Relaxed structures from a DFT study of C on O's site next to Ga on Al's site in Al2O3 (R-3c)

They can include metastable forms, forms that only their symmetry keeps from distorting, and reference structures, such as a clean host or a free molecule. Many lattices were held, and may come from another functional. Learned potentials proposed many of the starting structures, and made any amorphous part.

A supercell with the defect (31 Al, 1 C, 1 Ga and 47 O atoms, charge +2), relaxed in r2SCAN:
80
Lattice="4.7596 8.2438 0 9.5191 0 0 4.7596 -2.7479 -8.6642" pbc="T T T"
Al 9.533 0.047 -8.427
Al 16.655 4.119 -8.409
Al 14.15 -0.024 -8.314
Al 11.967 3.995 -8.325
O 5.687 -1.365 -7.627
O 10.403 -1.372 -7.585
O 7.872 -0.106 -7.597
O 15.036 1.435 -7.637
O 10.254 1.521 -7.571
O 12.854 2.676 -7.552
O 8.071 2.755 -7.568
O 15.004 3.984 -7.597
O 10.268 4.054 -7.632
O 12.592 5.58 -7.635
O 17.362 5.607 -7.568
O 12.557 -0.115 -7.515
Al 7.141 1.377 -6.752
Al 14.275 5.476 -6.762
Al 11.875 1.364 -6.657
Al 9.503 5.493 -6.747
Al 7.102 -1.383 -6.252
Al 11.897 -1.38 -6.228
Al 9.518 2.75 -6.244
Al 14.292 2.734 -6.249
O 8.752 -1.531 -5.468
O 13.563 4.243 -5.462
O 4.05 -1.499 -5.433
O 6.436 0.113 -5.426
O 11.126 0.111 -5.388
O 13.401 1.345 -5.429
O 8.639 1.373 -5.37
O 6.426 2.631 -5.429
O 11.17 2.66 -5.42
O 8.794 4.231 -5.421
O 10.973 5.487 -5.44
O 15.728 5.505 -5.407
Al 9.466 -0.107 -4.69
Al 4.795 -0.029 -4.577
Al 7.146 4.132 -4.585
Al 11.922 4.138 -4.621
Al 7.129 1.393 -4.108
Al 9.536 5.485 -4.104
Al 14.286 5.491 -4.103
Ga 12.012 1.409 -3.963
O 3.42 -0.118 -3.265
O 8.092 0.057 -3.257
O 7.842 2.868 -3.254
O 12.791 3.037 -3.306
O 10.444 4.09 -3.252
O 12.635 5.451 -3.282
O 10.288 6.958 -3.263
O 14.985 7.075 -3.282
O 5.509 1.264 -3.246
O 5.713 4.169 -3.234
O 7.886 5.375 -3.243
Al 7.144 6.865 -2.473
C 10.845 1.418 -2.376
Al 4.82 2.766 -2.402
Al 9.376 2.848 -2.354
Al 11.877 6.871 -2.411
Al 11.979 4.177 -2.021
Al 4.768 -0.009 -1.928
Al 9.307 0.047 -1.88
Al 7.106 4.181 -1.916
O 1.58 0.254 -1.438
O 11.079 2.567 -1.352
O 6.405 -0.125 -1.084
O 4.046 1.498 -1.103
O 6.217 2.793 -1.065
O 4.039 4.039 -1.07
O 8.785 4.014 -1.057
O 11.181 5.576 -1.101
O 6.396 5.725 -1.091
O 8.548 6.888 -1.052
O 13.332 6.88 -1.07
O 8.694 1.536 -0.995
Al 2.473 1.388 -0.163
Al 7.057 1.372 -0.198
Al 4.749 5.522 -0.224
Al 9.553 5.489 -0.247

A supercell with the defect (31 Al, 1 C, 1 Ga and 47 O atoms, charge +2), relaxed in HSE06:
80
Lattice="4.7596 8.2438 0 9.5191 0 0 4.7596 -2.7479 -8.6642" pbc="T T T"
Al 9.534 0.048 -8.425
Al 16.655 4.119 -8.408
Al 14.148 -0.025 -8.311
Al 11.967 3.993 -8.322
O 5.688 -1.364 -7.627
O 10.403 -1.373 -7.585
O 7.873 -0.106 -7.596
O 15.036 1.433 -7.637
O 10.254 1.521 -7.57
O 12.855 2.674 -7.552
O 8.071 2.755 -7.568
O 15.004 3.983 -7.597
O 10.268 4.054 -7.632
O 12.591 5.578 -7.635
O 17.361 5.607 -7.567
O 12.556 -0.115 -7.513
Al 7.14 1.377 -6.754
Al 14.275 5.475 -6.763
Al 11.873 1.364 -6.654
Al 9.502 5.492 -6.748
Al 7.101 -1.383 -6.248
Al 11.896 -1.379 -6.226
Al 9.518 2.75 -6.243
Al 14.291 2.733 -6.248
O 8.752 -1.531 -5.468
O 13.564 4.243 -5.463
O 4.051 -1.5 -5.433
O 6.435 0.113 -5.426
O 11.127 0.112 -5.385
O 13.398 1.346 -5.425
O 8.638 1.372 -5.37
O 6.425 2.631 -5.43
O 11.169 2.659 -5.418
O 8.794 4.231 -5.421
O 10.972 5.487 -5.44
O 15.727 5.505 -5.407
Al 9.467 -0.107 -4.692
Al 4.794 -0.029 -4.578
Al 7.145 4.133 -4.586
Al 11.922 4.138 -4.624
Al 7.128 1.393 -4.107
Al 9.537 5.485 -4.102
Al 14.286 5.492 -4.101
Ga 12.011 1.412 -3.956
O 3.419 -0.115 -3.264
O 8.093 0.058 -3.258
O 7.84 2.868 -3.255
O 12.792 3.037 -3.308
O 10.445 4.09 -3.252
O 12.635 5.451 -3.282
O 10.287 6.959 -3.263
O 14.984 7.076 -3.283
O 5.508 1.263 -3.246
O 5.714 4.17 -3.234
O 7.886 5.375 -3.243
Al 7.143 6.865 -2.477
C 10.854 1.426 -2.363
Al 4.822 2.766 -2.402
Al 9.375 2.845 -2.36
Al 11.876 6.87 -2.411
Al 11.981 4.176 -2.023
Al 4.767 -0.01 -1.927
Al 9.305 0.049 -1.881
Al 7.106 4.181 -1.915
O 1.576 0.267 -1.447
O 11.086 2.556 -1.363
O 6.405 -0.126 -1.085
O 4.048 1.497 -1.102
O 6.217 2.794 -1.065
O 4.04 4.039 -1.07
O 8.787 4.012 -1.059
O 11.183 5.574 -1.101
O 6.397 5.727 -1.091
O 8.546 6.887 -1.053
O 13.332 6.881 -1.071
O 8.694 1.537 -0.993
Al 2.477 1.387 -0.159
Al 7.057 1.372 -0.199
Al 4.749 5.522 -0.225
Al 9.555 5.488 -0.249

A supercell with the defect (31 Al, 1 C, 1 Ga and 47 O atoms, charge +2), relaxed in PBEsol:
80
Lattice="4.7596 8.2438 0 9.5191 0 0 4.7596 -2.7479 -8.6642" pbc="T T T"
Al 9.536 0.046 -8.422
Al 16.654 4.118 -8.409
Al 14.154 -0.023 -8.319
Al 11.964 3.997 -8.323
O 5.691 -1.366 -7.629
O 10.405 -1.372 -7.581
O 7.875 -0.107 -7.59
O 15.039 1.437 -7.639
O 10.255 1.524 -7.572
O 12.857 2.672 -7.556
O 8.072 2.756 -7.568
O 15.003 3.983 -7.597
O 10.265 4.055 -7.632
O 12.593 5.579 -7.627
O 17.36 5.609 -7.569
O 12.556 -0.116 -7.518
Al 7.142 1.378 -6.753
Al 14.277 5.475 -6.762
Al 11.875 1.365 -6.656
Al 9.501 5.496 -6.75
Al 7.103 -1.382 -6.244
Al 11.895 -1.378 -6.225
Al 14.291 2.733 -6.249
Al 9.518 2.754 -6.244
O 8.754 -1.531 -5.463
O 13.565 4.244 -5.463
O 4.051 -1.5 -5.435
O 6.435 0.116 -5.426
O 11.127 0.115 -5.385
O 13.396 1.346 -5.429
O 8.635 1.378 -5.369
O 6.424 2.632 -5.43
O 11.169 2.659 -5.42
O 8.793 4.234 -5.421
O 10.97 5.487 -5.439
O 15.725 5.507 -5.405
Al 9.467 -0.098 -4.686
Al 4.791 -0.028 -4.581
Al 7.143 4.134 -4.586
Al 11.922 4.137 -4.624
Al 7.122 1.393 -4.108
Al 9.536 5.483 -4.101
Al 14.283 5.494 -4.099
Ga 12.005 1.411 -3.956
O 3.418 -0.117 -3.27
O 8.089 0.057 -3.261
O 7.832 2.869 -3.256
O 12.792 3.037 -3.312
O 10.445 4.083 -3.253
O 12.63 5.45 -3.284
O 10.284 6.96 -3.263
O 14.981 7.081 -3.274
O 5.504 1.261 -3.245
O 5.712 4.172 -3.232
O 7.887 5.373 -3.242
Al 7.143 6.866 -2.474
C 10.858 1.417 -2.363
Al 4.82 2.766 -2.402
Al 9.373 2.834 -2.367
Al 11.876 6.872 -2.413
Al 11.976 4.173 -2.02
Al 4.767 -0.01 -1.928
Al 9.312 0.043 -1.885
Al 7.108 4.181 -1.911
O 1.591 0.255 -1.442
O 11.084 2.555 -1.357
O 6.407 -0.127 -1.085
O 4.048 1.498 -1.101
O 6.218 2.793 -1.064
O 4.037 4.034 -1.07
O 8.789 4.009 -1.059
O 11.182 5.575 -1.101
O 6.395 5.727 -1.092
O 8.545 6.89 -1.054
O 13.33 6.876 -1.072
O 8.698 1.534 -1
Al 9.551 5.49 -0.251
Al 2.478 1.385 -0.155
Al 7.06 1.372 -0.2
Al 4.748 5.519 -0.227

A supercell with the defect (31 Al, 1 C, 1 Ga and 47 O atoms, charge +2), relaxed in RPBE:
80
Lattice="4.7596 8.2438 0 9.5191 0 0 4.7596 -2.7479 -8.6642" pbc="T T T"
Al 9.535 0.047 -8.423
Al 16.655 4.118 -8.409
Al 14.156 -0.022 -8.321
Al 11.964 3.999 -8.326
O 5.688 -1.366 -7.629
O 10.4 -1.371 -7.582
O 7.877 -0.103 -7.591
O 15.043 1.433 -7.642
O 10.258 1.521 -7.573
O 12.852 2.673 -7.558
O 8.069 2.755 -7.568
O 15.005 3.987 -7.598
O 10.267 4.061 -7.636
O 12.595 5.576 -7.629
O 17.362 5.605 -7.569
O 12.558 -0.112 -7.519
Al 7.142 1.379 -6.753
Al 9.502 5.496 -6.751
Al 14.276 5.476 -6.762
Al 11.877 1.366 -6.658
Al 14.292 2.733 -6.251
Al 7.103 -1.382 -6.245
Al 11.896 -1.378 -6.226
Al 9.518 2.754 -6.245
O 8.752 -1.528 -5.463
O 13.564 4.241 -5.464
O 4.05 -1.496 -5.436
O 6.435 0.113 -5.426
O 11.123 0.111 -5.387
O 13.404 1.344 -5.435
O 8.643 1.38 -5.365
O 6.423 2.636 -5.431
O 11.167 2.664 -5.423
O 8.791 4.231 -5.422
O 10.974 5.486 -5.44
O 15.73 5.507 -5.405
Al 9.465 -0.098 -4.684
Al 4.792 -0.028 -4.582
Al 7.144 4.134 -4.587
Al 11.924 4.138 -4.624
Al 7.123 1.394 -4.108
Al 9.537 5.482 -4.102
Al 14.285 5.494 -4.099
Ga 11.997 1.408 -3.955
O 3.416 -0.123 -3.269
O 8.088 0.058 -3.26
O 7.837 2.863 -3.257
O 12.795 3.037 -3.311
O 10.441 4.08 -3.254
O 12.633 5.454 -3.284
O 10.288 6.955 -3.264
O 14.984 7.078 -3.275
O 5.506 1.264 -3.246
O 5.71 4.172 -3.232
O 7.89 5.375 -3.243
Al 7.143 6.862 -2.474
C 10.848 1.416 -2.363
Al 4.821 2.765 -2.402
Al 9.373 2.832 -2.366
Al 11.877 6.872 -2.413
Al 11.975 4.174 -2.019
Al 4.767 -0.011 -1.928
Al 9.31 0.044 -1.881
Al 7.109 4.18 -1.911
O 1.587 0.247 -1.428
O 11.082 2.566 -1.342
O 6.404 -0.124 -1.086
O 4.047 1.494 -1.101
O 6.221 2.793 -1.065
O 4.035 4.038 -1.069
O 8.786 4.013 -1.06
O 11.179 5.572 -1.102
O 6.393 5.723 -1.094
O 8.549 6.888 -1.054
O 13.335 6.875 -1.072
O 8.693 1.532 -0.999
Al 9.551 5.49 -0.252
Al 2.478 1.386 -0.155
Al 7.058 1.372 -0.199
Al 4.749 5.519 -0.227
